Relaxed structures from a DFT study of these cases:
- the W-O pair (W on Al's site and interstitial O) in Al (Fm-3m); 108-site supercell
- W on Al's site in Al (Fm-3m); 108-site supercell
- interstitial O in Al (Fm-3m); 108-site supercell

They can include metastable forms, forms that only their symmetry keeps from distorting, and reference structures, such as a clean host or a free molecule. Many lattices were held, and may come from another functional. Learned potentials proposed many of the starting structures, and made any amorphous part.

A supercell with W in place of Al and interstitial O (107 Al, 1 O and 1 W atoms), relaxed in r2SCAN with forces of up to 0.22 eV/Å left:
109
Lattice="0 0 11.9621 11.9621 0 0 0 11.9621 0" pbc="T T T"
Al 0.032 0.024 0.024
Al 3.962 0.007 0.007
W 7.966 0.009 0.009
Al 1.997 2 0.006
Al 6.016 1.959 0.002
Al 9.927 1.957 0.004
Al 7.968 4.012 0.007
Al 11.959 3.986 0.001
Al 5.974 5.978 0.006
Al 9.962 5.965 0.019
Al 7.951 7.943 0.024
Al 0.001 7.974 0.023
Al 3.989 7.978 0.001
Al 2.01 9.975 0.019
Al 6.018 10.01 0.004
Al 9.925 10.012 0.009
Al 1.997 0.006 2
Al 6.016 0.002 1.959
Al 9.927 0.004 1.957
Al 4.003 1.976 1.976
Al 7.972 1.959 1.959
Al 11.944 1.98 1.98
Al 1.989 3.985 1.993
Al 5.998 3.971 1.976
Al 9.947 3.968 1.978
Al 3.989 5.985 1.993
Al 7.968 5.978 2
Al 11.959 5.978 1.996
Al 1.996 7.978 1.996
Al 5.994 7.993 1.98
Al 9.946 7.992 1.984
Al 4.007 9.99 1.978
Al 7.971 10.01 1.957
Al 11.945 9.991 1.984
Al 7.968 0.007 4.012
Al 11.959 0.001 3.986
Al 1.989 1.993 3.985
Al 5.998 1.976 3.971
Al 9.947 1.978 3.968
Al 4.004 3.971 3.971
Al 7.977 3.989 3.989
Al 11.948 3.967 3.967
Al 1.999 5.976 3.977
Al 5.982 5.985 3.985
Al 9.973 5.979 3.982
Al 4.008 7.989 3.967
Al 7.973 7.978 3.986
Al 11.953 7.984 3.961
Al 1.995 9.964 3.982
Al 5.997 9.99 3.968
Al 9.946 9.991 3.963
Al 3.986 11.96 3.989
Al 5.974 0.006 5.978
Al 9.962 0.019 5.965
Al 3.989 1.993 5.985
Al 7.968 2 5.978
Al 11.959 1.996 5.978
Al 1.999 3.977 5.976
Al 5.982 3.985 5.985
Al 9.973 3.982 5.979
Al 0.005 5.952 5.952
Al 3.997 5.976 5.976
Al 7.977 5.982 5.982
Al 2.023 7.969 5.952
Al 5.979 7.978 5.978
Al 9.973 7.973 5.957
Al 0.001 9.964 5.957
Al 3.993 9.964 5.979
Al 7.955 9.975 5.965
Al 1.993 11.96 5.982
Al 7.951 0.024 7.943
Al 0.089 7.886 7.886
Al 9.88 10.057 7.927
Al 0.001 0.023 7.974
Al 3.989 0.001 7.978
Al 1.996 1.996 7.978
Al 5.994 1.98 7.993
Al 9.946 1.984 7.992
Al 4.008 3.967 7.989
Al 7.973 3.986 7.978
Al 11.953 3.961 7.984
Al 2.023 5.952 7.969
Al 5.979 5.978 7.978
Al 9.973 5.957 7.973
Al 4.014 7.984 7.984
Al 7.952 7.974 7.974
Al 2.017 9.964 7.973
Al 5.99 9.991 7.992
O 10.983 8.954 8.954
Al 2.01 0.019 9.975
Al 6.018 0.004 10.01
Al 9.925 0.009 10.012
Al 4.007 1.978 9.99
Al 7.971 1.957 10.01
Al 11.945 1.984 9.991
Al 1.995 3.982 9.964
Al 5.997 3.968 9.99
Al 9.946 3.963 9.991
Al 0.001 5.957 9.964
Al 3.993 5.979 9.964
Al 7.955 5.965 9.975
Al 2.017 7.973 9.964
Al 5.99 7.992 9.991
Al 4.011 9.991 9.991
Al 7.966 10.012 10.012
Al 9.88 7.927 10.057
Al 0.048 10.057 10.057
Al 3.986 3.989 11.96
Al 1.993 5.982 11.96

A supercell with W in place of Al and interstitial O (107 Al, 1 O and 1 W atoms), relaxed in r2SCAN with forces of up to 0.14 eV/Å left:
109
Lattice="0 0 11.9621 11.9621 0 0 0 11.9621 0" pbc="T T T"
Al 0.023 0 0.002
Al 3.951 0.002 0.025
W 7.977 0.01 0.002
Al 1.992 1.993 0
Al 6.025 1.986 0.027
Al 9.934 1.96 0.007
Al 3.987 3.988 0.004
Al 7.983 4.024 0.008
Al 1.988 5.975 0.006
Al 5.978 5.981 0.003
Al 7.974 7.95 -0.001
Al 3.976 7.95 0.028
Al 11.955 7.972 0.005
Al 1.964 9.957 0.028
Al 6.019 10.004 0.026
Al 9.929 10.01 0.002
Al 1.99 0 1.997
Al 6.021 0.006 1.967
Al 9.93 0.002 1.955
Al 4.005 1.978 1.979
Al 7.981 1.96 1.96
Al 11.947 1.972 1.975
Al 1.994 3.981 1.997
Al 6.001 3.976 1.983
Al 9.951 3.968 1.977
Al 3.987 5.975 2.004
Al 7.972 5.984 1.992
Al 11.958 5.981 1.997
Al 1.986 7.97 2.006
Al 5.998 7.992 1.976
Al 9.949 7.997 1.974
Al 3.999 9.981 1.989
Al 7.977 10.01 1.955
Al 11.939 9.986 1.981
Al 3.985 0.003 3.979
Al 7.977 0 4.01
Al 11.957 0.001 3.983
Al 1.987 2.003 3.979
Al 5.998 1.979 3.969
Al 9.95 1.972 3.972
Al 3.998 3.973 3.971
Al 7.973 3.981 3.987
Al 11.949 3.974 3.974
Al 1.998 5.983 3.989
Al 5.978 5.977 3.981
Al 9.972 5.981 3.984
Al 4.004 7.989 3.975
Al 7.979 7.972 3.98
Al 11.95 7.991 3.976
Al 1.992 9.966 3.985
Al 6.002 9.983 3.961
Al 9.956 9.986 3.964
Al 1.971 0.008 5.958
Al 5.981 -0.001 5.96
Al 9.971 0 5.977
Al 3.985 2.013 5.964
Al 7.974 1.993 5.98
Al 11.954 2.003 5.975
Al 1.991 3.986 5.979
Al 5.977 3.984 5.978
Al 9.972 3.981 5.982
Al 0.001 5.983 5.985
Al 3.992 5.98 5.98
Al 7.981 5.975 5.975
Al 1.997 7.983 5.984
Al 5.985 7.955 5.96
Al 9.981 7.97 5.974
Al 3.992 9.964 5.966
Al 8.003 9.957 5.951
Al 11.959 9.966 5.979
Al 7.999 0.002 7.938
Al 3.921 0.064 7.908
Al 6.085 9.903 7.906
Al 11.954 0.003 7.972
Al 1.977 2.013 7.972
Al 6.005 1.999 7.988
Al 9.954 1.978 7.992
Al 3.999 3.98 7.986
Al 7.979 3.988 7.974
Al 11.946 3.973 7.986
Al 1.993 5.98 7.98
Al 5.982 5.973 7.973
Al 9.979 5.975 7.974
Al 3.998 7.963 7.985
Al 8.002 7.95 7.964
Al 11.95 7.989 7.992
Al 1.979 9.964 7.979
Al 9.963 9.981 7.987
O 5.016 10.966 9.003
Al 1.972 -0.001 9.969
Al 9.942 0.006 10.008
Al 4.001 1.999 9.993
Al 8.002 1.986 10.012
Al 11.943 1.979 9.985
Al 1.99 3.984 9.964
Al 6.004 3.984 9.992
Al 9.957 3.976 9.988
Al 3.986 5.973 9.97
Al 7.978 5.981 9.965
Al 11.956 5.977 9.965
Al 1.972 7.955 9.973
Al 6.002 7.97 9.989
Al 9.951 7.992 9.985
Al 8.001 10.004 10.006
Al 11.936 9.983 9.989
Al 6.073 0.114 10.061
Al 3.919 9.903 10.073
Al 0 3.981 11.96
Al 9.967 5.984 11.959

A supercell with W in place of Al and interstitial O (107 Al, 1 O and 1 W atoms), relaxed in r2SCAN with forces of up to 0.16 eV/Å left:
109
Lattice="0 0 11.9621 11.9621 0 0 0 11.9621 0" pbc="T T T"
Al 5.997 1.949 0.035
Al 1.994 1.994 0
Al 9.926 1.951 0.022
Al 3.986 3.989 0.004
Al 7.968 4.029 0.013
Al 5.974 5.98 0.005
Al 9.969 5.981 0
Al 7.971 7.942 0.005
Al 0.002 7.973 0.004
Al 3.987 7.975 0.001
Al 1.993 9.961 0.005
Al 6.012 9.999 0.008
Al 9.924 9.985 0.035
W 7.953 11.94 0.049
Al 0.041 11.955 0.013
Al 3.954 11.958 0.005
Al 3.999 1.975 1.981
Al 7.967 1.955 1.966
Al 11.945 1.974 1.972
Al 1.994 3.984 1.993
Al 5.994 3.971 1.981
Al 9.949 3.97 1.972
Al 3.99 5.98 1.997
Al 7.973 5.98 1.998
Al 11.958 5.981 1.993
Al 1.992 7.977 1.997
Al 5.995 7.986 1.979
Al 9.95 7.986 1.981
Al 3.999 9.983 1.979
Al 7.965 9.993 1.974
Al 11.945 9.981 1.981
Al 1.993 11.96 1.998
Al 6.006 11.952 1.974
Al 9.93 11.955 1.966
Al 11.96 0.001 3.983
Al 2 2.001 3.976
Al 5.995 1.974 3.974
Al 9.956 1.981 3.957
Al 4.006 3.971 3.975
Al 7.976 3.986 3.983
Al 11.954 3.979 3.961
Al 1.995 5.982 3.984
Al 5.98 5.977 3.987
Al 9.976 5.988 3.976
Al 3.998 7.986 3.975
Al 7.972 7.971 3.985
Al 11.945 7.994 3.975
Al 1.99 9.967 3.987
Al 5.988 9.975 3.97
Al 9.949 9.983 3.974
Al 3.983 11.959 3.985
Al 7.968 11.956 4.01
Al 0.029 2.009 5.944
Al 9.984 4.017 5.944
Al 1.994 0.001 5.98
Al 9.975 0 5.956
Al 3.994 1.996 5.978
Al 7.974 2 5.956
Al 2.005 3.991 5.972
Al 5.983 3.983 5.982
Al 0.004 5.992 5.972
Al 3.995 5.979 5.984
Al 7.976 5.982 5.98
Al 1.992 7.982 5.984
Al 5.971 7.972 5.978
Al 9.971 7.981 5.978
Al 7.965 9.944 5.963
Al 3.984 9.958 5.978
Al 11.957 9.97 5.982
Al 5.957 11.952 5.963
Al 10.072 2.097 7.869
Al 7.906 11.894 7.875
Al 0.016 0.006 7.973
Al 2.008 2.004 7.971
Al 5.976 1.979 7.991
Al 0.027 4.014 7.972
Al 4.004 3.976 7.991
Al 7.981 4.004 7.973
Al 2.003 5.99 7.976
Al 5.98 5.979 7.981
Al 9.979 5.995 7.971
Al 4 7.987 7.988
Al 7.972 7.97 7.976
Al 11.95 7.991 7.991
Al 1.992 9.967 7.981
Al 5.979 9.967 7.989
Al 9.954 9.963 7.991
Al 3.983 11.959 7.976
O 9 1.025 8.901
Al 0.007 1.979 9.982
Al 3.998 1.976 9.991
Al 1.996 3.986 9.963
Al 5.997 3.969 9.995
Al 9.954 3.994 9.982
Al -0.001 5.983 9.963
Al 3.994 5.982 9.966
Al 7.973 5.988 9.971
Al 1.994 7.982 9.966
Al 5.998 7.991 9.989
Al 9.951 7.986 9.991
Al 4.004 9.986 9.989
Al 7.97 9.996 10.019
Al 11.943 9.984 9.995
Al 2.001 11.96 9.971
Al 6.009 11.958 10.019
Al 7.926 1.981 10.097
Al 9.956 11.913 10.097
Al 11.959 3.985 11.959
Al 1.993 5.98 11.958

A supercell with W in place of Al and interstitial O (107 Al, 1 O and 1 W atoms), relaxed in r2SCAN with forces of up to 0.15 eV/Å left:
109
Lattice="0 0 11.9621 11.9621 0 0 0 11.9621 0" pbc="T T T"
Al 3.996 3.979 -0.001
Al 1.99 5.977 -0.001
Al 7.968 7.944 0.007
Al 3.97 7.957 0.003
Al 11.953 7.983 -0.001
Al 3.957 11.955 0.007
O 6.855 10.842 1.12
Al 9.939 0.012 1.939
Al 7.987 1.965 1.939
Al 1.99 0.003 1.996
Al 3.979 2.008 1.988
Al 11.957 1.982 1.973
Al 1.985 3.984 1.995
Al 5.998 3.969 1.976
Al 9.957 3.982 1.973
Al 3.984 5.967 1.997
Al 7.978 5.977 1.996
Al 11.959 5.972 1.995
Al 5.963 7.931 2.011
Al 1.979 7.971 1.997
Al 9.983 7.966 1.988
Al 3.943 9.951 2.011
Al 11.944 9.986 1.976
Al 5.906 0.099 2.068
Al 8.074 9.894 2.068
Al 11.953 0.001 3.979
Al 1.989 1.996 3.988
Al 5.986 2.008 3.996
Al 9.952 1.977 3.957
Al 3.994 3.98 3.981
Al 7.976 3.979 3.979
Al 11.948 3.973 3.973
Al 1.989 5.976 3.984
Al 5.978 5.967 3.991
Al 9.971 5.976 3.988
Al 3.976 7.963 3.999
Al 7.972 7.957 4.005
Al 11.955 7.981 3.981
Al 1.979 9.966 3.991
Al 5.963 9.951 4.031
Al 9.983 9.974 3.996
Al 3.97 11.959 4.005
Al 7.968 11.955 4.018
Al 1.99 0.001 5.985
Al 5.979 0.003 5.985
Al 9.974 0.003 5.965
Al 3.987 1.996 5.986
Al 7.978 1.999 5.965
Al 11.959 1.994 5.975
Al 1.995 3.983 5.979
Al 5.979 3.984 5.99
Al 9.969 3.984 5.975
Al 3.991 5.976 5.986
Al 7.975 5.977 5.985
Al 11.957 5.983 5.979
Al 1.989 7.978 5.986
Al 5.978 7.971 5.995
Al 9.971 7.975 5.986
Al 3.984 9.966 5.995
Al 7.978 9.967 5.985
Al 11.959 9.967 5.99
Al 7.982 0.007 7.934
Al 0.006 0.006 7.969
Al 3.996 0.001 7.984
Al 2 1.994 7.978
Al 6.002 1.982 7.98
Al 9.97 1.995 7.958
Al 4.002 3.973 7.989
Al 7.981 3.993 7.969
Al 11.959 3.984 7.978
Al 1.995 5.983 7.98
Al 5.979 5.972 7.978
Al 9.969 5.988 7.978
Al 3.994 7.981 7.982
Al 7.976 7.983 7.984
Al 11.948 7.989 7.989
Al 1.985 9.967 7.978
Al 5.998 9.986 7.993
Al 9.957 9.989 7.98
Al 2.01 0.003 9.963
Al 6.035 0.012 9.998
Al 9.982 0.035 9.954
Al 0.016 1.995 9.967
Al 4.017 1.977 9.985
Al 8.01 2.008 9.954
Al 2 3.984 9.968
Al 6.002 3.982 9.98
Al 9.97 4.004 9.967
Al 3.987 5.976 9.966
Al 7.978 5.997 9.963
Al 11.959 5.988 9.968
Al 1.989 7.975 9.966
Al 5.986 7.966 9.954
Al 9.952 8.005 9.985
Al 3.979 9.974 9.954
Al 7.987 10.023 9.998
Al 11.957 9.989 9.98
W 8.115 0.14 11.822
Al 6.035 1.965 11.95
Al 9.982 2.008 11.927
Al 5.906 9.894 11.863
Al 9.939 10.023 11.95
Al 0.041 0.007 11.955
Al 2.01 1.999 11.959
Al 0.006 3.993 11.956
Al 7.982 4.028 11.955
Al 5.979 5.977 11.959
Al 9.974 5.997 11.959
Al 1.99 9.967 11.959
